Relaxed crystal structures

GaAlS3 (P31c), relaxed in r2SCAN+rVV10:
{"group": "P31c", "cell": {"a": 9.427, "c": 18.375}, "sites": [["Ga", "2a", 0, 0, 0.0554], ["Ga", "6c", 0.2878, 0.8578, 0.0551], ["Ga", "6c", 0.714, 0.1429, 0.0548], ["Al", "2b", "2/3", "1/3", 0.2547], ["Al", "6c", 0.9514, 0.1902, 0.2544], ["Al", "6c", 0.3816, 0.4772, 0.255], ["S", "2b", "1/3", "2/3", -0.0017], ["S", "6c", 0.6195, 0.5236, -0.0016], ["S", "6c", 0.0495, 0.8104, 0], ["S", "2a", 0, 0, 0.1755], ["S", "6c", 0.287, 0.8575, 0.1754], ["S", "6c", 0.7138, 0.1427, 0.1752], ["S", "2b", "1/3", "2/3", 0.3173], ["S", "6c", 0.6198, 0.5236, 0.3166], ["S", "6c", 0.0493, 0.8104, 0.3155]]}

CoGaS3 (R3m), relaxed in r2SCAN+rVV10:
{"group": "R3m", "cell": {"a": 3.472, "c": 25.392}, "sites": [["Ga", "3a", 0, 0, 0.7088], ["Co", "3a", 0, 0, 0.505], ["S", "3a", 0, 0, 0.0001], ["S", "3a", 0, 0, 0.7969], ["S", "3a", 0, 0, 0.2172]]}

GaAlS3 (P31c), relaxed in r2SCAN:
{"group": "P31c", "cell": {"a": 9.462, "c": 18.869}, "sites": [["Ga", "2b", "2/3", "1/3", 0.0545], ["Ga", "6c", 0.9519, 0.1899, 0.0546], ["Ga", "6c", 0.3812, 0.4762, 0.0549], ["Al", "2a", 0, 0, 0.2498], ["Al", "6c", 0.2856, 0.8569, 0.25], ["Al", "6c", 0.7146, 0.1429, 0.2495], ["S", "2a", 0, 0, -0.0002], ["S", "6c", 0.2852, 0.8569, 0.0008], ["S", "6c", 0.7139, 0.1427, 0.0001], ["S", "2b", "2/3", "1/3", 0.1717], ["S", "6c", 0.9522, 0.1902, 0.1719], ["S", "6c", 0.3809, 0.4763, 0.1722], ["S", "2b", "1/3", "2/3", 0.3097], ["S", "6c", 0.6185, 0.5233, 0.3089], ["S", "6c", 0.0474, 0.8097, 0.3094]]}

GaAlS3 (P-3m1), no spin, relaxed in r2SCAN+rVV10:
{"group": "P-3m1", "cell": {"a": 3.568, "c": 18.083}, "sites": [["S", "2d", "1/3", "2/3", 0.0884], ["Al", "2c", 0, 0, 0.1492], ["S", "2d", "2/3", "1/3", 0.232], ["Ga", "2d", "2/3", "1/3", 0.3531], ["S", "2d", "1/3", "2/3", 0.4111]]}
